Relaxed structures from a DFT study of Ni(Me-amd) adsorbed on Ni-terminated δ-Ni2Si(100) (axes b < a < c)

They can include metastable forms and reference structures, such as a clean host or a free molecule. Learned potentials proposed many of the starting structures, and made any amorphous part.

A slab (C4H9N2Ni49Si24), relaxed in rev-vdW-DF2 with the first 32 atoms held:
88
Lattice="10.2355 0 0 -0.551 10.2207 0 0 0 25" pbc="T T F"
Ni 0.311 1.679 6
Ni 7.85 4.234 6
Ni 5.154 6.789 6
Ni 2.457 9.344 6
Ni 4.737 0.949 6.646
Ni 2.041 3.504 6.646
Ni 9.58 6.059 6.646
Ni 6.883 8.614 6.646
Si 9.008 0.055 6.872
Si 6.311 2.61 6.872
Si 3.615 5.165 6.872
Si 0.918 7.72 6.872
Si 2.542 1.332 7.232
Si -0.155 3.887 7.232
Si 7.384 6.443 7.232
Si 4.687 8.998 7.232
Ni 8.507 2.226 7.459
Ni 5.81 4.782 7.459
Ni 3.114 7.337 7.459
Ni 0.417 9.892 7.459
Ni 6.777 0.401 8.104
Ni 4.081 2.956 8.104
Ni 1.384 5.511 8.104
Ni 8.923 8.067 8.104
Ni 0.762 2.154 8.508
Ni 8.3 4.709 8.508
Ni 5.604 7.264 8.508
Ni 2.907 9.819 8.508
Ni 9.268 0.329 9.154
Ni 6.571 2.884 9.154
Ni 3.874 5.439 9.154
Ni 1.178 7.994 9.154
Si 4.989 1.224 9.314
Si 7.151 8.883 9.33
Si 2.296 3.784 9.352
Si 9.847 6.334 9.374
Si 8.733 2.462 9.788
Si 6.04 5.026 9.786
Si 3.336 7.568 9.79
Si 0.637 10.126 9.783
Ni 2.765 1.589 9.928
Ni 0.079 4.131 9.942
Ni 7.622 6.69 9.934
Ni 4.935 9.245 9.902
Ni 4.489 3.411 10.531
Ni 9.342 8.511 10.546
Ni 7.189 0.825 10.607
Ni 1.814 5.948 10.553
Ni 7.894 4.282 11.047
Ni 2.5 9.389 10.956
Ni 0.364 1.697 11.055
Ni 5.181 6.842 11.054
Ni 4.729 0.941 11.52
Ni 2.025 3.489 11.592
Ni 9.57 6.046 11.61
Ni 6.874 8.616 11.567
Ni 8.495 2.207 12.203
Si 6.259 2.545 12.192
Ni 5.787 4.763 12.214
Si 4.716 8.948 12.206
Ni 0.434 9.831 12.241
Si 8.421 10.214 12.204
Si 2.514 1.337 12.274
Si -0.161 3.872 12.274
Si 3.55 5.122 12.282
Si 7.366 6.441 12.26
Ni 3.054 7.34 12.251
Si 0.838 7.632 12.445
Ni 4.071 2.926 12.883
Ni 1.358 5.46 12.937
Ni 8.873 8.047 12.917
Ni 6.678 0.36 13.037
Ni 2.973 9.768 13.329
N 6.369 0.301 14.919
H 8.339 1.026 14.941
N 3.554 9.896 15.102
H 1.536 9.391 15.334
C 4.742 10.198 15.649
C 7.591 0.657 15.653
C 2.416 9.571 15.969
H 7.477 10.01 16.178
H 7.414 1.46 16.389
H 2.585 8.653 16.559
H 2.713 0.18 16.651
C 4.885 10.19 17.156
H 5.554 0.997 17.536
H 5.78 9.631 17.458
H 4.023 9.744 17.657

A slab (C4H9N2Ni49Si24), relaxed in rev-vdW-DF2 with the first 32 atoms held:
88
Lattice="10.2355 0 0 -0.551 10.2207 0 0 0 25" pbc="T T F"
Ni 0.311 1.679 6
Ni 7.85 4.234 6
Ni 5.154 6.789 6
Ni 2.457 9.344 6
Ni 4.737 0.949 6.646
Ni 2.041 3.504 6.646
Ni 9.58 6.059 6.646
Ni 6.883 8.614 6.646
Si 9.008 0.055 6.872
Si 6.311 2.61 6.872
Si 3.615 5.165 6.872
Si 0.918 7.72 6.872
Si 2.542 1.332 7.232
Si -0.155 3.887 7.232
Si 7.384 6.443 7.232
Si 4.687 8.998 7.232
Ni 8.507 2.226 7.459
Ni 5.81 4.782 7.459
Ni 3.114 7.337 7.459
Ni 0.417 9.892 7.459
Ni 6.777 0.401 8.104
Ni 4.081 2.956 8.104
Ni 1.384 5.511 8.104
Ni 8.923 8.067 8.104
Ni 0.762 2.154 8.508
Ni 8.3 4.709 8.508
Ni 5.604 7.264 8.508
Ni 2.907 9.819 8.508
Ni 9.268 0.329 9.154
Ni 6.571 2.884 9.154
Ni 3.874 5.439 9.154
Ni 1.178 7.994 9.154
Si 7.134 8.871 9.181
Si 9.848 6.321 9.347
Si 4.986 1.241 9.35
Si 2.301 3.778 9.365
Si 8.723 2.468 9.791
Si 6.027 5.012 9.81
Si 3.346 7.562 9.801
Si 0.643 10.132 9.777
Ni 2.769 1.578 9.94
Ni 0.074 4.128 9.94
Ni 7.623 6.673 9.912
Ni 4.921 9.26 9.862
Ni 1.801 5.946 10.542
Ni 7.141 0.89 10.588
Ni 4.493 3.398 10.554
Ni 9.379 8.461 10.57
Ni 2.492 9.368 11.03
Ni 0.328 1.712 11.054
Ni 7.876 4.271 11.055
Ni 5.21 6.828 11.086
Ni 6.938 8.654 11.339
Ni 4.728 0.925 11.592
Ni 2.01 3.473 11.595
Ni 9.533 6.051 11.591
Si 8.986 0.032 12.03
Si 4.599 8.98 12.113
Si 7.376 6.402 12.248
Si 0.829 7.631 12.246
Ni 0.417 9.856 12.211
Si 2.531 1.308 12.272
Ni 8.458 2.209 12.26
Si -0.189 3.874 12.271
Ni 5.771 4.727 12.279
Si 3.53 5.064 12.343
Ni 3.074 7.274 12.258
Si 6.227 2.478 12.383
Ni 4.031 2.899 12.933
Ni 1.327 5.464 12.909
Ni 6.811 0.19 12.984
Ni 8.805 8.109 12.992
Ni 6.008 7.819 13.395
N 6.374 9.236 14.701
N 8.655 8.702 14.826
H 4.295 9.241 15.017
H 0.328 7.939 15.207
C 7.609 9.32 15.325
H 0.221 9.704 15.38
C -0.314 8.754 15.563
C 5.202 9.546 15.556
H 5.656 0.401 15.777
H 5.242 8.985 16.505
H 9.268 0.394 16.648
H 7.531 0.747 16.564
H -0.462 8.625 16.647
C 7.723 10.161 16.572
H 7.554 9.561 17.482

A slab (C4H9N2Ni49Si24), relaxed in rev-vdW-DF2 with the first 32 atoms held:
88
Lattice="10.2355 0 0 -0.551 10.2207 0 0 0 25" pbc="T T F"
Ni 0.311 1.679 6
Ni 7.85 4.234 6
Ni 5.154 6.789 6
Ni 2.457 9.344 6
Ni 4.737 0.949 6.646
Ni 2.041 3.504 6.646
Ni 9.58 6.059 6.646
Ni 6.883 8.614 6.646
Si 9.008 0.055 6.872
Si 6.311 2.61 6.872
Si 3.615 5.165 6.872
Si 0.918 7.72 6.872
Si 2.542 1.332 7.232
Si -0.155 3.887 7.232
Si 7.384 6.443 7.232
Si 4.687 8.998 7.232
Ni 8.507 2.226 7.459
Ni 5.81 4.782 7.459
Ni 3.114 7.337 7.459
Ni 0.417 9.892 7.459
Ni 6.777 0.401 8.104
Ni 4.081 2.956 8.104
Ni 1.384 5.511 8.104
Ni 8.923 8.067 8.104
Ni 0.762 2.154 8.508
Ni 8.3 4.709 8.508
Ni 5.604 7.264 8.508
Ni 2.907 9.819 8.508
Ni 9.268 0.329 9.154
Ni 6.571 2.884 9.154
Ni 3.874 5.439 9.154
Ni 1.178 7.994 9.154
Si 4.991 1.224 9.37
Si 2.295 3.763 9.399
Si 9.838 6.325 9.362
Si 7.15 8.897 9.389
Si 8.721 2.467 9.779
Si 6.038 5.031 9.781
Si 3.353 7.592 9.784
Si 0.652 10.129 9.757
Ni 7.618 6.693 9.939
Ni 4.933 9.258 9.943
Ni 2.784 1.565 9.993
Ni 0.074 4.136 9.975
Ni 7.169 0.872 10.541
Ni 1.815 5.949 10.525
Ni 9.351 8.463 10.513
Ni 4.489 3.394 10.573
Ni 0.33 1.724 10.899
Ni 7.903 4.273 11.031
Ni 5.248 6.906 11.031
Ni 2.517 9.411 11.072
Ni 4.713 0.943 11.627
Ni 2.002 3.395 11.648
Ni 9.55 6.02 11.608
Ni 6.938 8.678 11.64
Si 3.546 5.094 12.149
Ni 0.367 9.871 12.091
Ni 8.494 2.2 12.22
Si 6.281 2.586 12.207
Ni 5.808 4.825 12.172
Ni 3.132 7.314 12.201
Si 0.882 7.661 12.168
Si 7.392 6.478 12.279
Si 4.705 9.01 12.276
Si -0.166 3.866 12.368
Si 2.611 1.267 12.546
Si 9.004 0.06 12.673
Ni 6.755 0.416 12.936
Ni 4.138 3.005 12.949
Ni 1.373 5.505 12.868
Ni 8.948 8.05 12.91
Ni 0.48 1.821 13.306
N 2.151 1.257 14.414
H 1.289 9.397 14.407
N 3.584 3.061 14.774
C 1.454 10.194 15.143
C 2.634 2.292 15.224
H 5.045 4.484 15.22
H 3.383 5.031 15.529
C 4.068 4.167 15.602
H 2.376 9.97 15.706
H 0.593 10.2 15.828
C 2.014 2.477 16.583
H 1.058 1.947 16.652
H 4.172 3.878 16.659
H 1.831 3.543 16.774
H 2.675 2.105 17.383

A slab (C4H9N2Ni49Si24), relaxed in rev-vdW-DF2 with the first 32 atoms held:
88
Lattice="10.2355 0 0 -0.551 10.2207 0 0 0 25" pbc="T T F"
Ni 0.311 1.679 6
Ni 7.85 4.234 6
Ni 5.154 6.789 6
Ni 2.457 9.344 6
Ni 4.737 0.949 6.646
Ni 2.041 3.504 6.646
Ni 9.58 6.059 6.646
Ni 6.883 8.614 6.646
Si 9.008 0.055 6.872
Si 6.311 2.61 6.872
Si 3.615 5.165 6.872
Si 0.918 7.72 6.872
Si 2.542 1.332 7.232
Si -0.155 3.887 7.232
Si 7.384 6.443 7.232
Si 4.687 8.998 7.232
Ni 8.507 2.226 7.459
Ni 5.81 4.782 7.459
Ni 3.114 7.337 7.459
Ni 0.417 9.892 7.459
Ni 6.777 0.401 8.104
Ni 4.081 2.956 8.104
Ni 1.384 5.511 8.104
Ni 8.923 8.067 8.104
Ni 0.762 2.154 8.508
Ni 8.3 4.709 8.508
Ni 5.604 7.264 8.508
Ni 2.907 9.819 8.508
Ni 9.268 0.329 9.154
Ni 6.571 2.884 9.154
Ni 3.874 5.439 9.154
Ni 1.178 7.994 9.154
Si 9.846 6.318 9.341
Si 4.993 1.226 9.358
Si 2.287 3.777 9.413
Si 7.149 8.903 9.368
Si 8.722 2.475 9.78
Si 6.04 5.027 9.796
Si 3.351 7.57 9.79
Si 0.648 10.116 9.769
Ni 7.623 6.703 9.902
Ni 4.93 9.253 9.931
Ni 2.778 1.574 9.96
Ni 0.063 4.134 10.005
Ni 7.169 0.877 10.538
Ni 4.481 3.41 10.53
Ni 9.362 8.462 10.519
Ni 1.813 5.932 10.579
Ni 0.339 1.692 10.903
Ni 5.251 6.89 11.029
Ni 2.512 9.379 11.03
Ni 7.902 4.305 11.08
Ni 4.721 0.918 11.599
Ni 9.572 6.031 11.579
Ni 6.932 8.686 11.612
Ni 1.937 3.458 11.661
Ni 8.479 2.217 12.189
Si 6.254 2.573 12.237
Ni 5.762 4.798 12.207
Si 7.37 6.474 12.208
Ni 3.143 7.303 12.216
Si 0.893 7.665 12.213
Ni 0.387 9.836 12.158
Si 2.538 1.286 12.314
Si 3.519 5.069 12.298
Si 4.706 8.995 12.268
Si 9.014 0.069 12.644
Si 10.003 3.915 12.581
Ni 6.753 0.408 12.928
Ni 4.074 2.92 12.88
Ni 8.921 8.05 12.893
Ni 1.38 5.56 12.989
Ni 0.479 1.808 13.261
N 0.165 4.607 14.351
H 8.828 6.009 14.376
N 0.966 2.5 14.963
C 9.453 5.466 15.097
C 0.892 3.776 15.217
H 1.509 0.593 15.617
H 2.835 1.777 15.657
H 8.801 4.848 15.738
H -0.26 6.214 15.713
C 1.754 1.638 15.843
H 1.641 5.493 16.279
C 1.582 4.406 16.397
H 2.607 4.017 16.482
H 1.546 1.833 16.907
H 1.063 4.18 17.343

A slab (C4H9N2Ni49Si24), relaxed in rev-vdW-DF2 with the first 32 atoms held:
88
Lattice="10.2355 0 0 -0.551 10.2207 0 0 0 25" pbc="T T F"
Ni 0.311 1.679 6
Ni 7.85 4.234 6
Ni 5.154 6.789 6
Ni 2.457 9.344 6
Ni 4.737 0.949 6.646
Ni 2.041 3.504 6.646
Ni 9.58 6.059 6.646
Ni 6.883 8.614 6.646
Si 9.008 0.055 6.872
Si 6.311 2.61 6.872
Si 3.615 5.165 6.872
Si 0.918 7.72 6.872
Si 2.542 1.332 7.232
Si -0.155 3.887 7.232
Si 7.384 6.443 7.232
Si 4.687 8.998 7.232
Ni 8.507 2.226 7.459
Ni 5.81 4.782 7.459
Ni 3.114 7.337 7.459
Ni 0.417 9.892 7.459
Ni 6.777 0.401 8.104
Ni 4.081 2.956 8.104
Ni 1.384 5.511 8.104
Ni 8.923 8.067 8.104
Ni 0.762 2.154 8.508
Ni 8.3 4.709 8.508
Ni 5.604 7.264 8.508
Ni 2.907 9.819 8.508
Ni 9.268 0.329 9.154
Ni 6.571 2.884 9.154
Ni 3.874 5.439 9.154
Ni 1.178 7.994 9.154
Si 9.83 6.333 9.322
Si 4.998 1.214 9.403
Si 2.299 3.767 9.353
Si 7.134 8.896 9.374
Si 3.379 7.587 9.707
Si 8.745 2.476 9.79
Si 6.05 5.036 9.783
Si 0.65 10.148 9.777
Ni 0.095 4.153 9.937
Ni 7.614 6.702 9.945
Ni 2.772 1.579 9.984
Ni 4.935 9.25 9.983
Ni 4.534 3.367 10.524
Ni 9.31 8.555 10.525
Ni 7.201 0.86 10.551
Ni 1.86 6.016 10.591
Ni 0.373 1.754 11.042
Ni 7.912 4.285 11.036
Ni 2.503 9.263 10.951
Ni 5.108 6.857 11.073
Ni 1.997 3.541 11.61
Ni 9.581 6.037 11.555
Ni 6.862 8.588 11.623
Ni 4.671 0.899 11.656
Si 3.593 5.136 11.992
Si 0.876 7.697 11.999
Ni 8.506 2.225 12.216
Ni 5.821 4.769 12.185
Ni 0.416 9.892 12.186
Si 6.253 2.541 12.269
Si -0.147 3.934 12.313
Si 7.395 6.433 12.288
Si 8.41 10.214 12.296
Si 2.501 1.4 12.361
Si 4.693 8.968 12.359
Ni 3.116 7.309 12.626
Ni 6.773 0.389 12.92
Ni 4.058 3.007 12.881
Ni 8.943 8.022 12.87
Ni 1.38 5.61 13.03
Ni 2.708 9.686 13.354
N 2.47 6.708 14.386
H 3.912 5.171 14.642
N 1.886 8.924 14.919
C 3.393 5.928 15.246
C 1.769 7.644 15.161
H 0.026 9.812 15.437
H 1.998 0.656 15.541
H 4.151 6.597 15.691
C 1.09 9.858 15.727
H 2.856 5.408 16.056
H -0.148 7.52 16.11
H 0.812 6.03 16.221
C 0.87 7.123 16.253
H 1.179 9.643 16.804
H 1.205 7.439 17.254
